Relaxed surfaces of Lu2MoO6 (C2/c)

Miller indices refer to the conventional cell with roughly a = 16.1 Å, b = 10.8 Å, c = 5.2 Å, beta = 108.5°. A slab's termination, or an adsorbate's site, needn't be the most stable one. Unless it was free, the lattice is the bulk crystal's, which may come from another functional.

A (42-1) slab with CH3 added as an adsorbate (1 C, 3 H, 24 Lu, 12 Mo and 72 O atoms, net moment 1 μB), relaxed in r2SCAN with the first 34 atoms held:
112
Lattice="9.7719 0 0 -3.1818 14.7823 0 0 0 25.0158" pbc="T T F"
O 6.749 1.929 6.403
O 2.313 6.837 6.654
O 4.766 4.877 7.161
O -1.325 13.574 7.274
O 7.555 4.603 7.415
O 0.043 9.745 7.42
O 5.519 11.223 7.424
O 6.593 7.266 7.642
O 8.319 0.021 7.705
O 1.114 2.421 7.732
O 2.85 9.445 7.779
O 2.166 12.009 7.795
Mo 6.868 1.389 7.993
Mo 6.151 5.499 7.988
Lu -2.149 11.761 8.065
Lu 0.621 13.725 8.226
O 2.693 14.589 8.173
Lu 0.633 0.338 8.272
Lu 3.201 2.802 8.292
Mo 2.418 6.635 8.328
Lu 5.151 9.342 8.341
Mo 1.474 10.41 8.292
Lu -0.236 3.864 8.393
Lu -1.165 8.076 8.363
Lu 4.436 12.874 8.369
O 2.033 4.865 8.499
O 5.473 2.406 8.807
O 4.08 7.248 8.8
O 7.326 9.664 8.798
O 2.877 0.734 8.91
O 0.944 7.545 8.912
O 8.227 2.298 8.956
O -0.117 11.918 9.1
O 6.464 12.986 9.261
O 8.438 5.971 9.393
O 5.755 5.2 9.732
O 4.087 10.862 9.738
O 1.419 10.058 10.071
O 3.205 3.02 10.307
O 0.384 0.577 10.432
O 0.069 3.995 10.491
O -1.008 8.386 10.521
O 5.688 8.698 10.493
O 1.382 13.862 10.521
O 4.097 13.507 10.63
O 2.502 6.463 10.794
O 6.841 1.305 11.043
Lu 5.356 3.129 10.996
Mo 7.307 9.483 10.973
O -1.909 11.197 11.039
Lu 2.561 0.892 11.075
Mo 8.341 5.527 11.129
Lu 4.608 6.711 11.134
Lu 0.196 11.918 11.243
Lu 1.163 8.117 11.26
Lu 9.016 2.134 11.427
O 7.511 3.952 11.439
Lu 6.632 13.341 11.355
Mo 2.833 14.517 11.379
Lu 2.022 4.417 11.452
Mo 3.863 10.623 11.489
O 3.383 8.923 11.691
O -1.052 13.631 11.754
O 7.07 6.511 11.889
O 4.54 1.294 12.014
O 4.244 4.677 12.032
O 0.04 6.158 12.016
O 5.483 11.298 11.977
O 2.476 11.672 11.978
O 1.354 2.281 12.233
O 0.119 9.973 12.49
O 8.617 0.084 12.756
O 7.087 9.135 12.827
O 2.741 14.091 13.129
O 4.677 6.998 13.271
O 1.551 8.026 13.424
O 6.001 3.12 13.645
O 0.499 12.504 13.63
O 8.816 2.906 13.708
O 1.796 4.57 13.67
O -2.643 12.798 13.728
O 3.955 10.482 13.758
O 2.589 0.415 14.017
Lu 4.811 1.396 14.108
Lu 4.121 4.814 14.135
Lu 6.741 7.235 14.12
Lu 6.175 10.624 14.103
Lu 0.703 6.288 14.231
Lu 2.624 12.027 14.167
Mo -0.982 13.421 14.187
Lu 1.393 2.439 14.255
O 8.456 5.5 14.321
Lu 3.569 8.404 14.303
Mo -0.01 9.628 14.252
Mo 5.042 14.69 14.515
Mo 7.469 3.922 14.566
O 3.461 2.826 14.821
O -0.701 8.042 14.792
O -1.354 10.628 14.78
O 6.059 5.324 14.927
O 4.552 12.986 14.935
O 6.831 0.853 15.043
O 5.633 8.812 15.096
O 1.468 10.262 15.078
O 9.649 0.546 15.296
O 2.752 6.563 15.443
O -0.886 13.246 15.866
O 7.657 3.41 16.159
C 2.969 6.281 16.829
H 2.74 5.232 17.058
H 4.014 6.46 17.104
H 2.338 6.907 17.467

A (42-1) slab with CH3 added as an adsorbate (1 C, 3 H, 24 Lu, 12 Mo and 72 O atoms, net moment 1 μB), relaxed in r2SCAN with the first 34 atoms held:
112
Lattice="9.7719 0 0 -3.1818 14.7823 0 0 0 25.0158" pbc="T T F"
O 6.749 1.929 6.403
O 2.313 6.837 6.654
O 4.766 4.877 7.161
O -1.325 13.574 7.274
O 7.555 4.603 7.415
O 0.043 9.745 7.42
O 5.519 11.223 7.424
O 6.593 7.266 7.642
O 8.319 0.021 7.705
O 1.114 2.421 7.732
O 2.85 9.445 7.779
O 2.166 12.009 7.795
Mo 6.868 1.389 7.993
Mo 6.151 5.499 7.988
Lu -2.149 11.761 8.065
Lu 0.621 13.725 8.226
O 2.693 14.589 8.173
Lu 0.633 0.338 8.272
Lu 3.201 2.802 8.292
Mo 2.418 6.635 8.328
Lu 5.151 9.342 8.341
Mo 1.474 10.41 8.292
Lu -0.236 3.864 8.393
Lu -1.165 8.076 8.363
Lu 4.436 12.874 8.369
O 2.033 4.865 8.499
O 5.473 2.406 8.807
O 4.08 7.248 8.8
O 7.326 9.664 8.798
O 2.877 0.734 8.91
O 0.944 7.545 8.912
O 8.227 2.298 8.956
O -0.117 11.918 9.1
O 6.464 12.986 9.261
O 8.447 5.969 9.402
O 5.751 5.203 9.736
O 4.103 10.869 9.743
O 1.41 10.063 10.068
O 3.209 3.022 10.313
O 0.381 0.555 10.423
O 0.074 3.975 10.488
O -1.006 8.392 10.522
O 5.711 8.676 10.487
O 1.377 13.863 10.513
O 4.101 13.491 10.631
O 2.5 6.451 10.799
O 6.826 1.292 11.023
Lu 5.351 3.158 11.029
Mo 7.307 9.488 10.974
O -1.908 11.212 11.032
Lu 2.562 0.885 11.059
Mo 8.366 5.52 11.14
Lu 4.605 6.719 11.135
Lu 0.192 11.918 11.242
Lu 1.162 8.116 11.258
Lu 8.996 2.118 11.389
Lu 6.645 13.314 11.351
Mo 2.837 14.501 11.359
O 7.521 3.946 11.451
Lu 2.023 4.41 11.459
Mo 3.858 10.604 11.493
O 3.38 8.905 11.599
O -1.044 13.646 11.782
O 7.101 6.499 11.914
O 4.528 1.295 12.013
O 0.071 6.134 12.021
O 5.495 11.27 11.974
O 2.47 11.668 11.972
O 4.223 4.692 12.08
O 1.333 2.235 12.215
O 0.097 10.004 12.485
O 8.606 0.043 12.748
O 7.094 9.121 12.826
O 2.724 14.101 13.124
O 4.713 7.042 13.269
O 1.532 8.092 13.407
O 6.067 3.008 13.608
O 8.841 2.819 13.7
O 1.781 4.451 13.674
O 3.939 10.429 13.724
O 0.501 12.541 13.655
O -2.622 12.81 13.744
O 2.619 0.478 14.073
Lu 4.889 1.325 14.057
Lu 6.787 7.243 14.121
Lu 6.166 10.604 14.103
Lu 1.224 2.413 14.207
Lu 4.022 5.046 14.193
Mo -0.001 9.603 14.238
Lu 2.623 11.984 14.152
Mo -0.973 13.461 14.2
Lu 0.816 6.301 14.285
O 8.523 5.416 14.361
Lu 3.561 8.333 14.428
Mo 5.058 14.626 14.503
Mo 7.476 3.896 14.552
O 6.074 5.268 14.849
O -0.697 8.003 14.766
O -1.356 10.585 14.779
O 4.578 12.913 14.898
O 6.835 0.76 15.067
O 3.528 2.854 15.076
O 5.667 8.802 15.114
O 1.456 10.269 15.082
O 2.768 6.494 15.236
O 9.661 0.497 15.287
O -0.889 13.268 15.877
O 7.624 3.349 16.141
C 3.88 2.638 16.449
H 4.912 2.26 16.554
H 3.204 1.92 16.926
H 3.848 3.573 17.017

A (42-1) slab with CH3 added as an adsorbate (1 C, 3 H, 24 Lu, 12 Mo and 72 O atoms, net moment 1 μB), relaxed in r2SCAN with the first 34 atoms held:
112
Lattice="9.7719 0 0 -3.1818 14.7823 0 0 0 25.0158" pbc="T T F"
O 6.749 1.929 6.403
O 2.313 6.837 6.654
O 4.766 4.877 7.161
O -1.325 13.574 7.274
O 7.555 4.603 7.415
O 0.043 9.745 7.42
O 5.519 11.223 7.424
O 6.593 7.266 7.642
O 8.319 0.021 7.705
O 1.114 2.421 7.732
O 2.85 9.445 7.779
O 2.166 12.009 7.795
Mo 6.868 1.389 7.993
Mo 6.151 5.499 7.988
Lu -2.149 11.761 8.065
Lu 0.621 13.725 8.226
O 2.693 14.589 8.173
Lu 0.633 0.338 8.272
Lu 3.201 2.802 8.292
Mo 2.418 6.635 8.328
Lu 5.151 9.342 8.341
Mo 1.474 10.41 8.292
Lu -0.236 3.864 8.393
Lu -1.165 8.076 8.363
Lu 4.436 12.874 8.369
O 2.033 4.865 8.499
O 5.473 2.406 8.807
O 4.08 7.248 8.8
O 7.326 9.664 8.798
O 2.877 0.734 8.91
O 0.944 7.545 8.912
O 8.227 2.298 8.956
O -0.117 11.918 9.1
O 6.464 12.986 9.261
O 8.454 5.992 9.384
O 5.766 5.216 9.74
O 4.14 10.851 9.703
O 1.384 10.046 10.065
O 3.23 3.019 10.314
O 0.38 0.582 10.424
O 0.066 3.999 10.491
O 5.699 8.808 10.542
O 1.373 13.858 10.523
O -1.039 8.394 10.562
O 4.09 13.529 10.612
O 2.504 6.434 10.788
Mo 7.348 9.454 11.033
O -1.981 11.156 10.963
Lu 2.577 0.862 11.07
O 6.842 1.315 11.055
Lu 5.349 3.137 11.053
Mo 8.37 5.517 11.115
Lu 4.601 6.702 11.165
Lu 1.226 8.115 11.227
Lu 0.259 11.931 11.235
Lu 6.599 13.371 11.342
Lu 9.019 2.125 11.435
Mo 2.833 14.522 11.379
O 7.527 3.963 11.46
Lu 2.032 4.389 11.458
Mo 3.921 10.558 11.495
O 3.329 8.835 11.735
O -1.064 13.595 11.743
O 7.107 6.547 11.872
O 4.536 1.28 12.028
O 0.044 6.167 11.986
O 2.45 11.582 12.032
O 4.233 4.714 12.101
O 5.448 11.465 12.064
O 1.373 2.244 12.215
O -0.05 10.013 12.451
O 8.627 0.097 12.761
O 7.024 9.213 12.789
O 2.765 14.063 13.121
O 4.803 7.092 13.27
O 1.389 8.098 13.377
O 6.137 2.98 13.566
O 1.711 4.52 13.625
O 0.499 12.508 13.638
O 8.891 2.87 13.717
O -2.636 12.851 13.732
O 3.988 10.396 13.922
O 2.627 0.417 14.028
Lu 4.83 1.4 14.122
Lu 6.83 7.089 14.077
Lu 6.091 10.875 14.098
Lu 2.633 11.98 14.127
Lu 1.406 2.442 14.236
Lu 3.394 8.318 14.161
Mo -0.099 9.634 14.211
Mo -0.957 13.435 14.197
Lu 3.965 4.947 14.254
O 8.467 5.457 14.313
Lu 0.749 6.291 14.282
Mo 7.492 3.848 14.529
Mo 5.086 14.617 14.513
O -0.807 8.039 14.741
O 3.493 2.86 14.795
O 6.052 5.242 14.841
O -1.443 10.631 14.768
O 4.671 12.854 14.87
O 1.374 10.254 15.031
O 6.852 0.708 15.088
O 2.725 6.535 15.164
O -0.103 0.494 15.307
O 5.866 8.818 15.252
O -0.874 13.242 15.874
O 7.618 3.328 16.126
C 6.056 8.897 16.664
H 7.113 9.044 16.913
H 5.487 9.732 17.095
H 5.706 7.983 17.157

A (42-1) slab with CH3 added as an adsorbate (1 C, 3 H, 24 Lu, 12 Mo and 72 O atoms, net moment 1 μB), relaxed in r2SCAN with the first 34 atoms held:
112
Lattice="9.7719 0 0 -3.1818 14.7823 0 0 0 25.0158" pbc="T T F"
O 6.749 1.929 6.403
O 2.313 6.837 6.654
O 4.766 4.877 7.161
O -1.325 13.574 7.274
O 7.555 4.603 7.415
O 0.043 9.745 7.42
O 5.519 11.223 7.424
O 6.593 7.266 7.642
O 8.319 0.021 7.705
O 1.114 2.421 7.732
O 2.85 9.445 7.779
O 2.166 12.009 7.795
Mo 6.868 1.389 7.993
Mo 6.151 5.499 7.988
Lu -2.149 11.761 8.065
Lu 0.621 13.725 8.226
O 2.693 14.589 8.173
Lu 0.633 0.338 8.272
Lu 3.201 2.802 8.292
Mo 2.418 6.635 8.328
Lu 5.151 9.342 8.341
Mo 1.474 10.41 8.292
Lu -0.236 3.864 8.393
Lu -1.165 8.076 8.363
Lu 4.436 12.874 8.369
O 2.033 4.865 8.499
O 5.473 2.406 8.807
O 4.08 7.248 8.8
O 7.326 9.664 8.798
O 2.877 0.734 8.91
O 0.944 7.545 8.912
O 8.227 2.298 8.956
O -0.117 11.918 9.1
O 6.464 12.986 9.261
O 8.455 5.992 9.384
O 5.766 5.215 9.74
O 4.145 10.849 9.706
O 1.384 10.046 10.066
O 3.23 3.019 10.314
O 0.38 0.582 10.424
O 0.066 3.999 10.492
O 5.708 8.795 10.538
O 1.371 13.859 10.524
O -1.035 8.394 10.562
O 4.087 13.525 10.613
O 2.505 6.435 10.787
Mo 7.349 9.45 11.032
O -1.983 11.154 10.962
Lu 2.577 0.863 11.069
O 6.841 1.313 11.053
Lu 5.35 3.137 11.052
Mo 8.373 5.516 11.115
Lu 4.602 6.702 11.163
Lu 1.229 8.115 11.227
Lu 0.254 11.932 11.235
Lu 6.598 13.371 11.342
Lu 9.018 2.125 11.436
Mo 2.832 14.521 11.379
O 7.528 3.963 11.46
Lu 2.033 4.39 11.457
Mo 3.915 10.564 11.498
O 3.33 8.837 11.728
O -1.065 13.596 11.744
O 7.111 6.547 11.873
O 4.535 1.279 12.028
O 0.048 6.167 11.986
O 2.44 11.586 12.037
O 4.233 4.713 12.099
O 5.449 11.466 12.063
O 1.372 2.245 12.215
O -0.054 10.015 12.455
O 8.625 0.097 12.761
O 7.025 9.212 12.79
O 2.762 14.064 13.123
O 4.804 7.093 13.267
O 1.393 8.102 13.377
O 6.138 2.98 13.565
O 1.712 4.521 13.624
O 0.494 12.512 13.646
O 8.892 2.869 13.718
O -2.638 12.85 13.732
O 3.983 10.399 13.911
O 2.625 0.421 14.03
Lu 4.83 1.401 14.122
Lu 6.833 7.089 14.074
Lu 6.09 10.875 14.094
Lu 2.628 11.982 14.13
Lu 1.406 2.445 14.236
Lu 3.399 8.318 14.163
Mo -0.102 9.635 14.214
Mo -0.962 13.44 14.201
Lu 3.965 4.948 14.251
O 8.468 5.456 14.311
Lu 0.751 6.294 14.279
Mo 7.492 3.849 14.528
Mo 5.083 14.617 14.513
O -0.803 8.037 14.741
O 3.495 2.862 14.794
O 6.053 5.244 14.839
O -1.45 10.626 14.774
O 4.667 12.856 14.871
O 1.37 10.257 15.033
O 6.851 0.712 15.088
O 2.727 6.536 15.163
O 5.854 8.819 15.245
O -0.105 0.489 15.308
O -0.883 13.248 15.88
O 7.617 3.331 16.126
C 6.044 8.881 16.657
H 7.086 9.105 16.907
H 5.77 7.932 17.131
H 5.414 9.659 17.108

A (42-1) slab (24 Lu, 12 Mo and 72 O atoms), relaxed in r2SCAN with the first 34 atoms held:
108
Lattice="9.7719 0 0 -3.1818 14.7823 0 0 0 25.0158" pbc="T T F"
O 6.749 1.929 6.403
O 2.313 6.837 6.654
O 4.766 4.877 7.161
O -1.325 13.574 7.274
O 7.555 4.603 7.415
O 0.043 9.745 7.42
O 5.519 11.223 7.424
O 6.593 7.266 7.642
O 8.319 0.021 7.705
O 1.114 2.421 7.732
O 2.85 9.445 7.779
O 2.166 12.009 7.795
Mo 6.868 1.389 7.993
Mo 6.151 5.499 7.988
Lu -2.149 11.761 8.065
Lu 0.621 13.725 8.226
O 2.693 14.589 8.173
Lu 0.633 0.338 8.272
Lu 3.201 2.802 8.292
Mo 2.418 6.635 8.328
Lu 5.151 9.342 8.341
Mo 1.474 10.41 8.292
Lu -0.236 3.864 8.393
Lu -1.165 8.076 8.363
Lu 4.436 12.874 8.369
O 2.033 4.865 8.499
O 5.473 2.406 8.807
O 4.08 7.248 8.8
O 7.326 9.664 8.798
O 2.877 0.734 8.91
O 0.944 7.545 8.912
O 8.227 2.298 8.956
O -0.117 11.918 9.1
O 6.464 12.986 9.261
O 8.432 6.009 9.403
O 5.763 5.204 9.735
O 4.119 10.866 9.746
O 1.402 10.052 10.064
O 3.228 3.013 10.311
O 0.363 0.578 10.431
O 0.061 4.013 10.493
O 5.759 8.724 10.485
O 1.366 13.852 10.52
O -1.01 8.409 10.558
O 4.085 13.504 10.618
O 2.51 6.452 10.794
O 6.84 1.299 11.046
Mo 7.352 9.433 11.021
O -1.994 11.151 10.959
Lu 2.565 0.873 11.071
Lu 5.353 3.133 11.059
Mo 8.364 5.538 11.137
Lu 4.61 6.68 11.163
Lu 0.182 11.938 11.234
Lu 1.233 8.118 11.281
Lu 2.032 4.4 11.445
Lu 6.577 13.375 11.352
Mo 2.823 14.517 11.378
Lu 9.014 2.14 11.455
O 7.528 3.974 11.468
Mo 3.833 10.622 11.495
O 3.41 8.904 11.556
O -1.095 13.604 11.722
O 7.101 6.55 11.897
O 4.535 1.261 12.023
O 0.048 6.205 11.996
O 5.428 11.33 12.029
O 2.425 11.647 11.958
O 4.233 4.694 12.084
O 1.368 2.261 12.203
O 0.013 10.006 12.452
O 8.603 0.068 12.778
O 7.067 9.189 12.769
O 2.755 14.047 13.113
O 4.722 7.068 13.254
O 1.532 8.137 13.415
O 6.144 2.973 13.558
O 1.72 4.54 13.606
O 0.471 12.513 13.605
O 8.896 2.867 13.708
O 3.86 10.391 13.717
O -2.667 12.808 13.714
O 2.561 0.41 14.015
Lu 4.832 1.411 14.122
Lu 6.751 7.182 14.146
Lu 1.395 2.472 14.223
Lu 3.962 4.937 14.243
Mo -0.059 9.646 14.224
Lu 6.036 10.714 14.174
Lu 2.579 11.979 14.152
Mo -1.005 13.422 14.186
O 8.495 5.466 14.345
Lu 0.794 6.331 14.289
Lu 3.564 8.294 14.45
Mo 7.501 3.884 14.522
Mo 5.034 14.556 14.525
O -0.751 8.047 14.72
O -1.436 10.612 14.736
O 3.483 2.853 14.783
O 6.049 5.251 14.808
O 4.593 12.788 14.873
O 6.812 0.669 15.101
O 5.667 8.832 15.091
O 1.372 10.31 15.096
O 2.74 6.483 15.241
O 9.601 0.396 15.35
O -0.902 13.221 15.86
O 7.616 3.341 16.111
